Relaxed point defects in Ba2Mg17 (R-3m)

Each is one defect in a periodic cell, named by the atoms that it adds and removes. Nearby atoms may have rearranged, and its site needn't be the most stable one. Unless it was free, the lattice is the bulk crystal's, which may come from another functional.

One interstitial H atom (Ba2HMg17), relaxed in r2SCAN with the lattice free:
20
Lattice="5.3226 3.107 -10.3313 -5.3226 3.107 -10.3313 0 -0.0613 15.4789" pbc="T T T"
Mg -0.002 6.179 -19.139
Ba 0.015 6.163 -15.322
Mg -2.704 4.625 -13.11
Mg 2.613 4.665 -13.098
Mg -0.038 3.174 -7.958
Mg 2.637 4.601 -7.74
Mg -1.515 3.49 -5.194
Mg 1.559 3.468 -5.149
H -3.998 3.066 -2.578
Mg -0.027 3.066 -2.578
Mg -2.709 4.575 -2.389
Mg 2.619 4.615 -2.377
Mg -1.515 2.642 0.038
Mg 1.559 2.665 -0.006
Mg 2.637 1.532 2.584
Mg -0.039 2.959 2.802
Mg -2.221 3.036 5.162
Mg 2.209 3.036 5.162
Ba 0.015 -0.03 10.167
Mg -0.003 -0.046 13.983
